Relaxed point defects in Lu3Sb5O12 (I-43m)

Each is one defect in a periodic cell, named by the atoms that it adds and removes. Nearby atoms may have rearranged, and its site needn't be the most stable one. Unless it was free, the lattice is the bulk crystal's, which may come from another functional.

Sb in place of one O atom (Lu12O47Sb21, charge +5), loosely relaxed in r2SCAN:
80
Lattice="0 0 -10.6667 0 10.6667 0 10.6667 0 0" pbc="T T T"
O 6.424 1.134 -9.646
O 9.543 4.311 -9.629
O 1.133 6.427 -9.645
O 6.481 6.48 -9.635
O 4.304 9.542 -9.628
O 3.647 1.523 -9.379
O 1.521 3.648 -9.377
Sb 5.136 5.133 -9.304
O 9.229 7.101 -9.318
O 7.098 9.23 -9.317
Lu 5.351 0.028 -8.081
Lu 0.028 5.353 -8.08
Sb 2.72 2.72 -8.036
Sb 7.94 7.941 -7.997
Sb 7.995 2.684 -7.949
Sb 2.679 8.001 -7.949
Sb 10.658 10.66 -7.879
O 6.31 4.361 -7.811
O 4.367 6.304 -7.809
O 1.452 1.452 -7.179
O 9.235 9.236 -7.125
O 9.476 1.211 -6.764
O 6.786 1.656 -6.785
O 9.007 3.876 -6.756
O 1.659 6.786 -6.785
O 3.877 9.009 -6.756
O 1.213 9.474 -6.767
O 4.203 1.108 -6.522
O 1.106 4.203 -6.521
O 9.592 6.447 -6.515
O 6.447 9.592 -6.516
Sb 5.375 5.369 -6.22
Lu 8.029 0.033 -5.451
Lu 0.033 8.028 -5.452
Sb 5.284 2.262 -5.367
Lu 10.633 2.656 -5.437
Sb 2.26 5.282 -5.367
Sb 8.42 5.381 -5.378
Sb 5.381 8.421 -5.378
Lu 2.657 10.633 -5.435
O 1.037 1.037 -4.404
O 9.624 9.623 -4.387
O 6.431 1.092 -4.303
O 9.555 4.229 -4.273
O 1.093 6.432 -4.303
O 4.229 9.552 -4.272
O 6.82 8.976 -3.95
O 3.851 1.706 -3.934
O 1.709 3.851 -3.933
O 8.976 6.82 -3.949
O 9.145 1.519 -3.723
O 1.519 9.146 -3.723
Sb 10.665 0 -3.095
Sb 7.854 2.788 -2.87
Sb 2.786 7.855 -2.869
Lu 10.636 5.375 -2.773
Lu 5.375 10.636 -2.773
Sb 2.504 2.504 -2.662
Sb 8.132 8.132 -2.672
Sb 5.317 5.316 -2.105
O 6.828 6.83 -1.745
O 6.907 1.549 -1.571
O 3.764 3.764 -1.588
O 1.548 6.907 -1.57
O 9.013 3.692 -1.492
O 3.691 9.013 -1.492
O 4.094 0.907 -1.279
O 0.908 4.096 -1.278
O 9.652 6.566 -1.221
O 6.567 9.652 -1.221
O 6.289 4.31 -0.657
O 4.311 6.287 -0.654
Lu 5.2 2.375 -0.259
Lu 2.375 5.201 -0.257
Sb 7.72 0.098 -0.059
Sb 10.47 2.975 -0.084
Lu 8.152 5.521 -0.132
Sb 0.097 7.721 -0.06
Lu 5.52 8.153 -0.13
Sb 2.972 10.47 -0.086

Sb in place of one O atom (Lu12O47Sb21, charge -1), loosely relaxed in r2SCAN:
80
Lattice="0 0 -10.6667 0 10.6667 0 10.6667 0 0" pbc="T T T"
Lu 2.623 5.431 -10.646
Sb 3.05 0.185 -10.54
O 4.384 4.307 -9.674
O 6.42 6.497 -9.68
O 6.595 1.109 -9.631
O 9.642 4.272 -9.638
O 1.05 6.635 -9.585
O 4.263 9.68 -9.517
O 4.068 1.683 -9.247
O 9.136 7.091 -9.203
O 7.075 9.242 -9.102
O 6.893 3.939 -9.023
O 3.865 6.895 -8.988
O 2.005 4.46 -8.834
Sb 1.042 1.749 -8.389
Sb 5.399 5.422 -8.39
Sb 8.05 2.545 -8.123
Sb 2.491 8.08 -8.081
Lu 5.428 0.114 -8.021
Sb 3.253 3.141 -8.014
Lu 0.144 5.307 -8.023
Sb 7.773 7.78 -7.921
Sb 10.241 10.205 -7.701
O 6.635 1.756 -6.927
O 1.605 6.788 -6.827
O 8.825 3.726 -6.709
O 3.696 8.816 -6.652
O 8.927 8.883 -6.67
O 9.361 0.853 -6.466
O 4.15 0.987 -6.395
O 9.559 6.289 -6.439
O 0.919 9.52 -6.411
O 6.297 9.557 -6.404
O 1.004 4.212 -6.251
Lu 10.421 2.596 -5.455
Sb 5.214 2.27 -5.326
Sb 2.286 5.286 -5.268
Sb 8.305 5.299 -5.321
Lu 10.574 7.892 -5.296
Sb 5.275 8.269 -5.342
Lu 2.639 10.486 -5.311
Lu 7.918 10.502 -5.208
O 1.024 1.084 -4.465
O 6.355 1.05 -4.272
O 9.564 4.233 -4.237
O 1.074 6.42 -4.207
O 4.255 9.51 -4.208
O 9.598 9.547 -4.133
O 8.975 6.814 -3.852
O 3.785 1.611 -3.827
O 6.825 8.943 -3.831
O 9.153 1.509 -3.698
O 1.753 3.949 -3.681
O 1.55 9.241 -3.605
Sb 0.064 0.068 -3.059
Sb 7.857 2.811 -2.857
Sb 2.805 7.896 -2.745
Lu 0.022 5.294 -2.63
Sb 8.124 8.092 -2.554
Lu 5.304 10.627 -2.65
Sb 2.595 2.568 -2.513
Sb 5.331 5.372 -2.356
O 3.898 3.83 -1.703
O 6.814 6.829 -1.741
O 9.086 3.826 -1.609
O 7.118 1.516 -1.511
O 1.49 7.061 -1.465
O 3.728 9.145 -1.489
O 6.457 4.297 -1.163
O 4.305 1.125 -1.107
O 4.259 6.433 -1.102
O 9.605 6.467 -1.093
O 1.063 4.163 -0.952
O 6.438 9.615 -1.048
Sb 10.425 2.893 -0.155
Lu 5.473 2.672 -0.086
Lu 8.024 5.371 -0.034
Sb 10.619 7.778 -0.039
Lu 5.247 8.078 -0.023
Sb 7.765 10.639 -0.034

Sb in place of one O atom (Lu12O47Sb21, charge -3), loosely relaxed in r2SCAN:
80
Lattice="0 0 -10.6667 0 10.6667 0 10.6667 0 0" pbc="T T T"
Sb 3.057 0.013 -10.659
Lu 8.035 5.249 -10.654
Lu 2.681 5.428 -10.664
Sb 7.735 10.574 -10.657
Sb 0.108 3.046 -10.581
Lu 5.309 7.979 -10.629
O 4.289 4.207 -9.693
O 6.522 0.997 -9.612
O 9.695 4.307 -9.585
O 1.063 6.487 -9.598
O 6.513 6.451 -9.598
O 4.297 9.633 -9.59
O 3.88 1.546 -9.276
O 1.689 3.878 -9.291
O 9.184 7.051 -9.165
O 7.039 9.121 -9.178
O 6.843 3.854 -9.143
O 3.926 6.765 -9.111
Sb 10.255 9.916 -8.58
Sb 5.381 5.302 -8.454
Sb 2.973 2.861 -8.086
Lu 5.365 0.019 -7.983
Lu 0.049 5.343 -7.95
Sb 8.114 2.571 -7.874
Sb 7.881 7.845 -7.878
Sb 2.584 8.092 -7.931
Sb 0.655 1.478 -7.637
O 6.335 1.961 -7.085
O 8.7 4.3 -6.998
O 1.946 6.419 -7.004
O 4.245 8.744 -6.965
O 9.202 9.15 -6.881
O 4.103 0.95 -6.368
O 9.706 6.522 -6.352
O 6.536 9.664 -6.378
O 0.968 4.154 -6.298
O 1.659 8.995 -6.207
O 8.765 1.794 -6.01
Sb 5.193 2.29 -5.382
Sb 8.331 5.502 -5.356
Sb 5.456 8.346 -5.356
Sb 2.315 5.214 -5.34
Lu 0.035 8.082 -5.202
Lu 2.61 10.573 -5.153
Lu 8.053 10.665 -5.2
Lu 10.506 2.659 -5.063
O 6.36 1.095 -4.333
O 1.147 6.411 -4.28
O 4.309 9.52 -4.255
O 9.491 4.372 -4.233
O 1.021 1.037 -4.146
O 9.677 9.689 -4.133
O 3.764 1.603 -3.786
O 1.585 3.791 -3.754
O 9.069 6.956 -3.789
O 6.918 9.069 -3.772
O 1.502 9.216 -3.428
O 9.245 1.511 -3.35
Sb 0.016 0.031 -2.783
Sb 2.82 7.864 -2.755
Lu 5.384 0.017 -2.669
Sb 7.856 2.832 -2.729
Lu 0.026 5.362 -2.659
Sb 2.557 2.562 -2.493
Sb 8.134 8.135 -2.467
Sb 5.356 5.339 -2.412
O 3.873 3.882 -1.818
O 6.843 6.806 -1.758
O 6.936 1.523 -1.544
O 1.538 6.963 -1.514
O 9.129 3.664 -1.434
O 3.634 9.149 -1.435
O 6.431 4.261 -1.173
O 4.296 6.429 -1.173
O 4.265 1.078 -1.113
O 1.106 4.281 -1.096
O 9.575 6.384 -1.077
O 6.394 9.542 -1.069
Lu 5.485 2.609 -0.006
Sb 10.664 7.674 -0.036

Sb in place of one O atom (Lu12O47Sb21, charge +2, atomic moments summing to 0.6 μB), relaxed in r2SCAN:
80
Lattice="0 0 -10.6667 0 10.6667 0 10.6667 0 0" pbc="T T T"
O 6.482 1.035 -9.653
O 9.618 4.228 -9.593
O 6.414 6.428 -9.574
O 1.029 6.482 -9.625
O 4.225 9.617 -9.624
O 3.737 1.616 -9.294
O 1.618 3.731 -9.283
O 7.022 9.149 -9.261
O 9.147 7.022 -9.233
O 6.828 3.782 -9.097
O 3.768 6.816 -9.09
Sb 5.14 5.151 -8.802
Sb 8.12 2.551 -8.156
Sb 2.518 8.096 -8.153
Lu 5.339 0.036 -8.09
Lu 0.022 5.348 -8.038
Sb 7.854 7.863 -7.955
Sb 2.773 2.772 -7.945
Sb 10.621 10.62 -7.756
O 1.491 1.47 -7.153
O 9.15 9.161 -7.087
O 6.789 1.696 -6.893
O 1.662 6.807 -6.872
O 3.826 8.953 -6.855
O 8.973 3.813 -6.833
O 4.215 1.087 -6.482
O 9.586 1.055 -6.498
O 1.094 4.208 -6.471
O 9.574 6.408 -6.471
O 1.054 9.578 -6.5
O 6.408 9.606 -6.506
Sb 5.374 5.384 -5.971
Sb 5.345 2.264 -5.415
Lu 0.004 2.614 -5.404
Lu 10.633 8.014 -5.388
Sb 5.306 8.43 -5.422
Lu 2.615 10.645 -5.416
Lu 8.031 10.642 -5.399
Sb 2.235 5.34 -5.336
Sb 8.455 5.278 -5.329
O 1.099 1.081 -4.295
O 6.443 1.082 -4.325
O 9.691 4.194 -4.253
O 1.027 6.459 -4.271
O 4.232 9.614 -4.307
O 9.581 9.582 -4.274
O 3.937 1.812 -3.887
O 8.98 6.802 -3.878
O 6.789 8.922 -3.949
O 1.751 3.895 -3.841
O 9.181 1.464 -3.688
O 1.488 9.189 -3.698
Sb 0.01 0.001 -3.046
Sb 7.928 2.758 -2.811
Sb 2.745 7.905 -2.812
Lu 5.359 0.001 -2.725
Lu 10.659 5.363 -2.682
Sb 2.598 2.593 -2.578
Sb 8.072 8.074 -2.621
Sb 5.321 5.329 -2.31
O 6.783 6.8 -1.756
O 3.834 3.838 -1.557
O 7 1.484 -1.546
O 9.162 3.598 -1.468
O 1.483 7.01 -1.513
O 3.603 9.172 -1.509
O 4.247 1.049 -1.175
O 6.417 9.569 -1.153
O 1.052 4.235 -1.146
O 6.406 4.258 -1.086
O 4.249 6.407 -1.079
O 9.55 6.435 -1.117
Sb 2.998 0.003 -0.073
Lu 5.418 2.554 -0.13
Lu 2.549 5.422 -0.112
Sb 7.694 10.592 -0.057
Sb 0.008 2.996 -0.039
Lu 8.016 5.31 -0.009
Sb 10.585 7.7 -0.024
Lu 5.317 8.025 -0.032

Sb in place of one O atom (Lu12O47Sb21, charge +4, atomic moments summing to 0.6 μB), loosely relaxed in r2SCAN:
80
Lattice="0 0 -10.6667 0 10.6667 0 10.6667 0 0" pbc="T T T"
O 6.397 1.132 -9.639
O 9.535 4.312 -9.633
O 1.132 6.393 -9.638
O 6.496 6.496 -9.649
O 4.307 9.535 -9.633
O 3.629 1.497 -9.41
O 1.494 3.624 -9.41
Sb 5.145 5.146 -9.358
O 9.233 7.098 -9.3
O 7.097 9.234 -9.3
Lu 5.347 0.004 -8.062
Sb 2.715 2.714 -8.065
Lu 0.003 5.347 -8.061
Sb 7.927 2.764 -8.008
O 6.424 4.29 -7.966
O 4.287 6.425 -7.969
Sb 2.762 7.927 -8.008
Sb 7.924 7.925 -7.977
Sb 10.649 10.649 -7.816
O 1.466 1.464 -7.173
O 9.207 9.208 -7.095
O 6.807 1.682 -6.776
O 9.031 3.868 -6.796
O 1.682 6.808 -6.776
O 3.869 9.033 -6.797
O 9.531 1.15 -6.653
O 1.149 9.531 -6.652
O 4.21 1.129 -6.529
O 1.127 4.21 -6.528
O 9.599 6.44 -6.495
O 6.44 9.6 -6.497
Sb 5.118 5.116 -6.28
Lu 8.038 0.023 -5.443
Sb 5.31 2.245 -5.361
Lu 10.635 2.655 -5.448
Sb 2.245 5.31 -5.361
Sb 8.379 5.372 -5.383
Lu 0.023 8.037 -5.443
Sb 5.373 8.38 -5.385
Lu 2.656 10.635 -5.447
O 1.06 1.059 -4.369
O 6.447 1.082 -4.285
O 9.557 4.224 -4.286
O 1.083 6.447 -4.284
O 4.225 9.555 -4.286
O 9.614 9.614 -4.333
O 3.864 1.722 -3.943
O 1.721 3.864 -3.942
O 8.988 6.825 -3.923
O 6.826 8.988 -3.925
O 9.157 1.523 -3.687
O 1.523 9.158 -3.685
Sb 0.012 0.012 -3.073
Sb 7.862 2.797 -2.868
Sb 2.796 7.861 -2.867
Lu 10.606 5.379 -2.78
Lu 5.378 10.606 -2.78
Sb 2.51 2.51 -2.675
Sb 8.152 8.153 -2.674
Sb 5.334 5.336 -2.114
O 6.835 6.837 -1.739
O 3.772 3.771 -1.596
O 6.922 1.571 -1.55
O 9.009 3.732 -1.502
O 1.571 6.92 -1.548
O 3.73 9.01 -1.502
O 4.101 0.904 -1.294
O 0.904 4.102 -1.294
O 9.673 6.57 -1.201
O 6.571 9.673 -1.202
O 6.285 4.323 -0.644
O 4.323 6.285 -0.641
Lu 5.196 2.375 -0.269
Lu 2.375 5.195 -0.268
Sb 10.472 2.98 -0.089
Lu 8.16 5.536 -0.13
Lu 5.534 8.161 -0.129
Sb 2.979 10.474 -0.089
Sb 7.72 0.112 -0.035
Sb 0.113 7.718 -0.033

Sb in place of one O atom (Lu12O47Sb21, charge -2, atomic moments summing to 0.5 μB), loosely relaxed in r2SCAN:
80
Lattice="0 0 -10.6667 0 10.6667 0 10.6667 0 0" pbc="T T T"
Sb 3.065 0.014 -10.66
Sb 0.081 3.048 -10.617
Lu 8.028 5.256 -10.644
Lu 5.307 7.984 -10.635
O 6.496 1.013 -9.6
O 4.262 4.206 -9.641
O 9.683 4.293 -9.579
O 1.062 6.485 -9.611
O 6.512 6.474 -9.575
O 4.301 9.635 -9.588
O 3.864 1.558 -9.285
O 1.662 3.869 -9.309
O 9.198 7.065 -9.168
O 7.073 9.167 -9.166
O 6.825 3.876 -9.128
O 3.917 6.781 -9.108
Sb 10.396 9.897 -8.561
Sb 5.388 5.319 -8.428
Sb 2.975 2.902 -8.125
Lu 5.358 0.024 -7.969
Lu 0.035 5.36 -7.962
Sb 8.095 2.581 -7.869
Sb 7.894 7.867 -7.898
Sb 2.606 8.071 -7.938
Sb 0.776 1.401 -7.568
O 6.328 1.971 -7.069
O 8.695 4.305 -7.005
O 1.957 6.403 -7.023
O 4.25 8.729 -6.978
O 9.227 9.222 -6.97
O 4.098 0.95 -6.359
O 9.689 6.549 -6.362
O 6.538 9.672 -6.367
O 0.933 4.155 -6.305
O 1.654 8.974 -6.218
O 8.781 1.793 -6.031
Sb 5.175 2.296 -5.37
Sb 2.307 5.187 -5.355
Sb 8.324 5.51 -5.363
Sb 5.466 8.34 -5.356
Lu 8.048 0.019 -5.186
Lu 0.049 8.066 -5.188
Lu 2.602 10.564 -5.157
Lu 10.504 2.654 -5.048
O 6.357 1.111 -4.312
O 1.156 6.398 -4.288
O 4.3 9.505 -4.261
O 9.465 4.362 -4.232
O 9.679 9.684 -4.158
O 1.023 1.031 -4.129
O 3.758 1.591 -3.777
O 1.58 3.779 -3.758
O 9.066 6.949 -3.79
O 6.907 9.069 -3.769
O 9.23 1.49 -3.355
O 1.496 9.199 -3.435
Sb 0.014 0.009 -2.787
Sb 2.828 7.865 -2.759
Lu 5.362 0.004 -2.681
Sb 7.86 2.816 -2.716
Lu 0.021 5.354 -2.681
Sb 2.55 2.553 -2.488
Sb 8.128 8.13 -2.475
Sb 5.352 5.335 -2.399
O 3.866 3.875 -1.791
O 6.833 6.816 -1.743
O 6.979 1.495 -1.497
O 1.526 6.966 -1.521
O 9.137 3.655 -1.427
O 3.647 9.151 -1.444
O 6.427 4.262 -1.155
O 4.291 6.426 -1.159
O 4.276 1.076 -1.112
O 1.092 4.285 -1.109
O 9.575 6.38 -1.089
O 6.41 9.561 -1.068
Sb 0.013 7.654 -0.079
Lu 5.466 2.619 0
Lu 2.671 5.42 -0.008
Sb 7.702 10.614 -0.004

Sb in place of one O atom (Lu12O47Sb21, charge -4, atomic moments summing to 0.6 μB), loosely relaxed in r2SCAN:
80
Lattice="0 0 -10.6667 0 10.6667 0 10.6667 0 0" pbc="T T T"
Sb 10.551 7.631 -10.662
Sb 7.678 10.564 -10.654
Lu 5.473 2.645 -10.638
Lu 8.003 5.214 -10.605
Lu 5.24 7.999 -10.622
O 4.285 4.272 -9.719
O 6.441 6.439 -9.676
O 6.502 1.02 -9.6
O 9.679 4.226 -9.568
O 1.035 6.471 -9.621
O 4.235 9.673 -9.601
Sb 10.581 10.39 -9.359
O 3.855 1.61 -9.286
O 1.634 3.842 -9.308
O 6.837 3.863 -9.106
O 3.866 6.822 -9.133
O 9.179 6.986 -9.122
O 7.044 9.181 -9.123
Sb 5.343 5.357 -8.457
Sb 2.863 2.858 -8.054
Lu 5.324 0.033 -7.987
Lu 0.044 5.322 -7.983
Sb 8.113 2.537 -7.863
Sb 2.545 8.098 -7.894
Sb 7.993 7.978 -7.788
Sb 0.952 1.056 -7.347
O 6.343 1.959 -7.079
O 1.975 6.34 -7.084
O 8.741 4.242 -6.985
O 4.258 8.719 -7.024
O 9.106 9.111 -6.571
O 9.74 6.483 -6.354
O 6.478 9.726 -6.356
O 4.126 0.947 -6.326
O 0.951 4.128 -6.317
O 1.75 8.833 -6.075
O 8.799 1.749 -6.028
Sb 5.215 2.293 -5.367
Sb 2.303 5.214 -5.371
Sb 8.347 5.483 -5.38
Sb 5.462 8.342 -5.391
Lu 10.622 8.12 -5.195
Lu 8.097 10.607 -5.185
Lu 10.516 2.636 -5.082
Lu 2.616 10.546 -5.108
O 6.393 1.108 -4.307
O 1.124 6.413 -4.326
O 4.332 9.5 -4.261
O 9.483 4.349 -4.227
O 1.055 1.064 -4.1
O 9.678 9.686 -3.977
O 3.775 1.604 -3.786
O 1.573 3.795 -3.774
O 9.07 6.943 -3.789
O 6.928 9.06 -3.776
O 1.521 9.265 -3.383
O 9.284 1.536 -3.347
Sb 2.812 7.871 -2.753
Lu 5.39 0.003 -2.679
Sb 0.07 0.067 -2.708
Sb 7.863 2.796 -2.721
Lu 0.034 5.407 -2.703
Sb 2.561 2.578 -2.51
Sb 8.123 8.12 -2.468
Sb 5.349 5.356 -2.419
O 3.835 3.934 -1.821
O 6.802 6.804 -1.801
O 6.998 1.478 -1.512
O 1.5 6.989 -1.535
O 3.661 9.163 -1.469
O 9.105 3.604 -1.382
O 6.417 4.259 -1.183
O 4.262 6.455 -1.197
O 4.358 1.132 -1.14
O 1.074 4.325 -1.132
O 9.529 6.315 -1.079
O 6.366 9.533 -1.061
Sb 3.061 0.102 -0.046
Sb 0.076 3.039 -0.019
Lu 2.658 5.434 -0.019

Sb in place of one Lu atom (Lu11O48Sb21, charge +2), loosely relaxed in r2SCAN:
80
Lattice="0 0 -10.6667 0 10.6667 0 10.6667 0 0" pbc="T T T"
Sb 2.662 4.916 -10.665
Sb 3.009 10.654 -10.65
Lu 5.389 2.583 -10.623
Lu 8.022 5.178 -10.638
Lu 5.314 7.977 -10.589
O 1.397 6.206 -9.774
O 6.497 1.013 -9.559
O 9.698 4.187 -9.566
O 4.238 4.357 -9.569
O 6.5 6.359 -9.619
O 4.255 9.598 -9.556
O 1.744 3.536 -9.436
O 7.091 9.082 -9.245
O 3.79 1.502 -9.141
O 9.4 6.964 -9.071
O 6.827 3.773 -9.034
O 4.148 6.981 -8.712
Sb 5.419 5.391 -8.289
Sb 8.118 2.522 -8.094
Sb 2.637 8.121 -8.087
Lu 5.337 0.023 -7.975
Lu 10.662 5.376 -7.959
Sb 7.974 7.857 -7.915
Sb 2.878 2.705 -7.845
Sb 10.645 10.665 -7.71
O 1.495 1.485 -7.107
O 9.189 9.179 -7.028
O 8.985 3.859 -6.854
O 1.69 6.793 -6.891
O 6.819 1.699 -6.805
O 3.792 9.07 -6.758
O 1.112 4.222 -6.464
O 1.086 9.59 -6.493
O 9.598 1.065 -6.424
O 4.229 1.172 -6.403
O 9.568 6.405 -6.36
O 6.413 9.557 -6.434
Lu 10.656 2.674 -5.367
Sb 2.334 5.334 -5.376
Lu 0.012 8.036 -5.383
Lu 2.66 10.64 -5.362
Sb 5.37 2.373 -5.314
Sb 8.304 5.301 -5.331
Sb 5.314 8.353 -5.329
Lu 7.998 10.639 -5.335
O 9.563 4.222 -4.266
O 1.078 6.42 -4.33
O 1.1 1.116 -4.236
O 6.424 1.1 -4.245
O 9.57 9.538 -4.221
O 4.243 9.596 -4.226
O 6.805 8.987 -3.878
O 3.882 1.762 -3.791
O 1.693 3.864 -3.844
O 8.866 6.727 -3.773
O 1.516 9.219 -3.756
O 9.181 1.441 -3.627
Sb 10.662 10.647 -3.02
Sb 7.887 2.717 -2.782
Sb 2.718 7.942 -2.804
Lu 5.334 0.015 -2.656
Lu 10.609 5.427 -2.734
Sb 2.451 2.474 -2.633
Sb 7.976 8.061 -2.557
Sb 5.174 5.346 -2.234
O 6.488 6.88 -1.752
O 1.239 7.143 -1.728
O 7.01 1.485 -1.46
O 9.175 3.599 -1.461
O 3.632 3.782 -1.422
O 3.554 9.154 -1.436
O 4.238 1.064 -1.068
O 1.065 4.348 -1.082
O 6.335 4.25 -1.105
O 6.378 9.57 -1.069
O 9.526 6.387 -1.013
O 3.933 6.259 -0.839
Sb 10.639 2.95 -0.084
Sb 0.103 7.575 -0.045
Sb 7.688 10.585 -0.012

Sb in place of one Lu atom (Lu11O48Sb21, charge +1, atomic moments summing to 0.9 μB), loosely relaxed in r2SCAN:
80
Lattice="0 0 -10.6667 0 10.6667 0 10.6667 0 0" pbc="T T T"
Lu 5.387 2.603 -10.64
Lu 8.021 5.199 -10.627
Lu 5.337 7.963 -10.611
Sb 3.012 10.651 -10.649
O 1.163 6.298 -9.683
O 6.482 1.028 -9.568
O 9.67 4.172 -9.552
O 4.29 4.283 -9.561
O 6.482 6.361 -9.598
O 4.26 9.58 -9.57
O 1.687 3.525 -9.394
O 7.073 9.106 -9.225
O 3.763 1.481 -9.141
O 9.274 6.952 -9.086
O 6.855 3.784 -9.019
O 4.077 6.922 -8.762
Sb 5.404 5.36 -8.292
Sb 8.124 2.525 -8.087
Sb 2.619 8.106 -8.091
Lu 5.329 0.02 -7.987
Lu 10.634 5.383 -7.971
Sb 2.843 2.722 -7.875
Sb 7.921 7.863 -7.891
Sb 10.643 10.665 -7.697
O 1.491 1.477 -7.097
O 9.176 9.172 -7.027
O 1.675 6.806 -6.867
O 6.816 1.691 -6.812
O 8.967 3.851 -6.824
O 3.798 9.039 -6.765
O 1.093 4.236 -6.466
O 1.08 9.583 -6.484
O 4.238 1.138 -6.399
O 9.598 1.065 -6.41
O 9.554 6.411 -6.365
O 6.405 9.571 -6.427
Lu 10.665 2.675 -5.355
Sb 2.333 5.325 -5.373
Lu 0.016 8.02 -5.37
Lu 2.661 10.636 -5.36
Sb 5.357 2.356 -5.32
Sb 8.31 5.305 -5.312
Sb 5.321 8.349 -5.327
Lu 7.998 10.641 -5.331
O 1.093 1.1 -4.255
O 1.084 6.406 -4.311
O 6.425 1.095 -4.247
O 9.577 4.231 -4.25
O 4.254 9.592 -4.23
O 9.585 9.552 -4.237
O 1.707 3.844 -3.872
O 6.828 8.982 -3.878
O 3.887 1.737 -3.8
O 8.919 6.757 -3.787
O 1.517 9.208 -3.747
O 9.182 1.448 -3.619
Sb 0.009 10.651 -3.024
Sb 7.886 2.727 -2.773
Sb 2.72 7.927 -2.785
Lu 5.333 0.015 -2.658
Lu 10.62 5.421 -2.706
Sb 2.501 2.511 -2.608
Sb 8.037 8.082 -2.557
Sb 5.275 5.35 -2.288
O 6.634 6.861 -1.75
O 1.256 7.147 -1.67
O 7.005 1.474 -1.474
O 3.706 3.814 -1.527
O 3.561 9.175 -1.455
O 9.152 3.588 -1.442
O 4.241 1.069 -1.065
O 6.378 4.241 -1.105
O 1.035 4.271 -1.11
O 6.387 9.567 -1.075
O 4.138 6.337 -0.964
O 9.511 6.388 -1.031
Sb 10.637 2.938 -0.059
Sb 2.666 5.011 -0.005
Sb 0.015 7.614 -0.02
Sb 7.682 10.597 -0.008
